Relaxed structures: P63mc MoN(10-10) on P-6m2 MoC(10-10)

1 cell of MoN(10-10) on 4 of MoC(10-10), with [1-210] along [0001]; the film is strained by +3.2% and −1.6% in the plane and −0.3% along its normal. The learned potential PET-MAD placed the film on the substrate, for up to three pairs of terminations. DFT then relaxed up to 6 Å on each side of the interface, with the rest of the substrate held and the rest of the film rigid, and the same atoms of each slab alone.

The interface (20 C, 44 Mo and 24 N atoms), relaxed in r2SCAN+rVV10:
88
Lattice="5.6394 0 0 0 5.8175 0 0 0 40.32" pbc="T T F"
Mo 2.819 2.904 7.285
Mo 5.639 2.904 7.285
Mo 2.819 5.813 7.285
Mo 5.639 5.813 7.285
C 1.408 1.449 7.985
C 4.228 1.449 7.985
C 1.408 4.358 7.985
C 4.228 4.358 7.985
Mo 2.819 1.454 9.71
Mo 5.639 1.454 9.71
Mo 2.819 4.363 9.71
Mo 5.639 4.363 9.71
C 1.405 0 10.553
C 4.225 0 10.553
C 1.405 2.909 10.553
C 4.225 2.909 10.553
Mo 0 0 12.229
Mo 2.82 0 12.229
Mo 0 2.909 12.229
Mo 2.82 2.909 12.229
C 1.41 1.454 13.069
C 4.229 1.454 13.069
C 1.41 4.363 13.069
C 4.229 4.363 13.069
Mo 0 1.468 14.742
Mo 2.82 1.468 14.742
Mo 0 4.341 14.738
Mo 2.82 4.341 14.738
C 1.41 0.002 15.523
C 4.229 0.002 15.523
C 1.41 2.909 15.638
C 4.23 2.909 15.638
Mo 0 0.012 17.141
Mo 2.82 0.013 17.141
Mo 0 2.893 17.352
Mo 2.82 2.893 17.353
C 1.409 4.436 18.049
C 1.411 1.382 18.116
C 4.229 1.382 18.117
C 4.23 4.436 18.05
N 1.408 4.921 19.375
N 4.234 4.916 19.378
Mo 0.001 0.834 19.748
Mo 2.82 0.831 19.754
Mo 0.006 3.633 20.325
Mo 2.818 3.638 20.319
N 1.409 2.09 20.841
N 4.232 2.091 20.848
N 0.001 5.202 21.722
N 2.822 5.25 21.722
Mo 1.44 3.665 22.477
Mo 4.208 3.665 22.482
Mo 1.365 0.751 22.642
Mo 4.277 0.75 22.662
N 0.01 2.312 23.388
N 2.817 2.261 23.375
N 1.412 5.033 24.17
N 4.241 5.039 24.199
Mo 0.037 0.749 24.903
Mo 2.791 0.738 24.899
Mo 2.785 3.647 25.144
Mo 0.041 3.658 25.139
N 4.237 2.134 25.85
N 1.42 2.136 25.874
N 0.029 5.248 26.653
N 2.829 5.175 26.653
Mo 1.373 3.692 27.39
Mo 4.31 3.687 27.366
Mo 1.494 0.778 27.627
Mo 4.197 0.784 27.602
N 0.017 2.241 28.346
N 2.843 2.314 28.353
N 4.251 5.074 29.144
N 1.431 5.077 29.155
Mo 0.006 0.738 29.93
Mo 2.851 0.748 29.925
Mo 0.017 3.697 30.041
Mo 2.84 3.705 30.047
N 1.427 2.198 30.757
N 4.251 2.201 30.761
N 0.025 5.097 31.857
N 2.845 5.136 31.88
Mo 1.389 0.894 32.307
Mo 4.299 0.894 32.312
Mo 1.456 3.593 32.281
Mo 4.234 3.593 32.282
N 2.842 2.164 33.044
N 0.025 2.225 33.057

The strained slab of P63mc MoN(10-10) alone (24 Mo and 24 N atoms), relaxed in r2SCAN+rVV10:
48
Lattice="5.6394 0 0 0 5.8175 0 0 0 26.88" pbc="T T F"
N 4.244 5.05 6.632
N 1.425 5.158 6.646
Mo 2.9 0.616 7.399
Mo 5.579 0.62 7.402
Mo 0.067 3.734 7.426
Mo 2.779 3.731 7.425
N 1.423 2.139 7.808
N 4.243 2.241 7.817
N 0.014 5.094 8.973
N 2.84 5.097 8.967
Mo 4.238 3.592 9.644
Mo 1.425 0.722 9.728
Mo 1.432 3.604 9.66
Mo 4.251 0.701 9.778
N 2.826 2.243 10.561
N 0.023 2.263 10.558
N 1.423 5.026 11.335
N 4.243 5.047 11.373
Mo 0.044 0.742 12.084
Mo 2.798 0.731 12.081
Mo 2.792 3.639 12.325
Mo 0.048 3.65 12.321
N 4.243 2.126 13.031
N 1.427 2.128 13.055
N 0.036 5.24 13.835
N 2.836 5.167 13.834
Mo 4.316 3.679 14.548
Mo 1.38 3.685 14.572
Mo 1.501 0.771 14.809
Mo 4.204 0.776 14.784
N 0.024 2.234 15.527
N 2.85 2.307 15.535
N 1.438 5.07 16.336
N 4.258 5.067 16.325
Mo 0.013 0.73 17.111
Mo 2.858 0.741 17.107
Mo 0.024 3.69 17.222
Mo 2.847 3.698 17.229
N 1.434 2.191 17.939
N 4.258 2.193 17.942
N 0.032 5.089 19.038
N 2.852 5.128 19.062
Mo 1.396 0.886 19.489
Mo 4.306 0.887 19.494
Mo 1.463 3.586 19.462
Mo 4.241 3.586 19.464
N 0.031 2.218 20.239
N 2.849 2.156 20.225

The interface (20 C, 44 Mo and 24 N atoms), relaxed in r2SCAN+rVV10:
88
Lattice="5.6394 0 0 0 5.8175 0 0 0 40.32" pbc="T T F"
Mo 2.819 2.904 7.285
Mo 5.639 2.904 7.285
Mo 2.819 5.813 7.285
Mo 5.639 5.813 7.285
C 1.408 1.449 7.985
C 4.228 1.449 7.985
C 1.408 4.358 7.985
C 4.228 4.358 7.985
Mo 2.819 1.454 9.71
Mo 5.639 1.454 9.71
Mo 2.819 4.363 9.71
Mo 5.639 4.363 9.71
C 1.405 0 10.553
C 4.225 0 10.553
C 1.405 2.909 10.553
C 4.225 2.909 10.553
Mo 0 0 12.229
Mo 2.82 0 12.229
Mo 0 2.909 12.229
Mo 2.82 2.909 12.229
C 1.41 1.454 13.069
C 4.229 1.454 13.069
C 1.41 4.363 13.069
C 4.229 4.363 13.069
Mo 0 1.477 14.738
Mo 2.82 1.477 14.738
Mo 0 4.349 14.742
Mo 2.82 4.349 14.741
C 1.41 5.816 15.522
C 4.23 5.816 15.523
C 1.41 2.909 15.638
C 4.229 2.909 15.638
Mo 0 5.804 17.141
Mo 2.82 5.805 17.14
Mo 0 2.924 17.353
Mo 2.82 2.924 17.352
C 4.229 1.381 18.048
C 1.411 1.381 18.05
C 1.409 4.435 18.116
C 4.23 4.435 18.116
N 1.411 0.899 19.377
N 4.224 0.901 19.376
Mo 2.819 4.982 19.747
Mo 5.638 4.987 19.755
Mo 2.821 2.185 20.324
Mo 5.636 2.179 20.321
N 1.409 3.733 20.844
N 4.226 3.721 20.845
N 2.819 0.613 21.72
N 5.637 0.567 21.724
Mo 1.386 2.152 22.477
Mo 4.25 2.151 22.483
Mo 1.46 5.07 22.644
Mo 4.178 5.062 22.662
N 0.002 3.55 23.371
N 2.816 3.507 23.393
N 4.215 0.749 24.188
N 1.407 0.811 24.184
Mo 0.052 5.069 24.89
Mo 2.754 5.075 24.915
Mo 5.579 2.166 25.127
Mo 2.876 2.16 25.151
N 1.389 3.648 25.864
N 4.228 3.72 25.861
N 5.621 0.612 26.646
N 2.799 0.603 26.669
Mo 1.353 2.12 27.373
Mo 4.238 2.132 27.377
Mo 1.347 5.029 27.618
Mo 4.242 5.04 27.613
N 2.797 3.551 28.341
N 5.618 3.528 28.366
N 1.384 0.717 29.152
N 4.212 0.765 29.155
Mo 2.832 5.062 29.91
Mo 5.581 5.064 29.927
Mo 2.762 2.111 30.047
Mo 0.017 2.11 30.055
N 1.391 3.639 30.764
N 4.204 3.588 30.756
N 2.798 0.73 31.88
N 5.621 0.702 31.906
Mo 1.377 2.232 32.289
Mo 4.217 2.233 32.294
Mo 1.427 4.93 32.314
Mo 4.176 4.937 32.295
N 5.619 3.663 33.048
N 2.798 3.614 33.058

The strained slab of P63mc MoN(10-10) alone (24 Mo and 24 N atoms), relaxed in r2SCAN+rVV10:
48
Lattice="5.6394 0 0 0 5.8175 0 0 0 26.88" pbc="T T F"
N 4.236 0.781 6.635
N 1.417 0.667 6.652
Mo 0.064 2.094 7.438
Mo 2.769 2.095 7.434
Mo 2.911 5.209 7.397
Mo 5.567 5.21 7.402
N 4.237 3.579 7.835
N 1.417 3.691 7.812
N 0.003 0.726 8.972
N 2.826 0.724 8.968
Mo 4.23 2.224 9.646
Mo 1.418 2.215 9.671
Mo 1.42 5.094 9.73
Mo 4.228 5.11 9.78
N 0.006 3.569 10.557
N 2.827 3.569 10.571
N 4.234 0.747 11.365
N 1.42 0.818 11.35
Mo 0.066 5.082 12.072
Mo 2.769 5.088 12.096
Mo 2.89 2.174 12.333
Mo 5.593 2.179 12.308
N 1.403 3.661 13.046
N 4.243 3.733 13.043
N 5.636 0.625 13.828
N 2.813 0.616 13.851
Mo 1.367 2.133 14.555
Mo 4.253 2.145 14.559
Mo 1.361 5.042 14.8
Mo 4.256 5.053 14.795
N 5.633 3.542 15.548
N 2.811 3.564 15.523
N 1.399 0.73 16.333
N 4.227 0.778 16.337
Mo 2.846 5.075 17.092
Mo 5.595 5.077 17.109
Mo 0.032 2.123 17.237
Mo 2.776 2.124 17.229
N 4.219 3.602 17.938
N 1.406 3.652 17.946
N 2.812 0.743 19.062
N 5.635 0.715 19.088
Mo 1.392 2.245 19.471
Mo 4.231 2.247 19.476
Mo 1.442 4.943 19.496
Mo 4.19 4.95 19.477
N 2.812 3.627 20.24
N 5.634 3.677 20.229
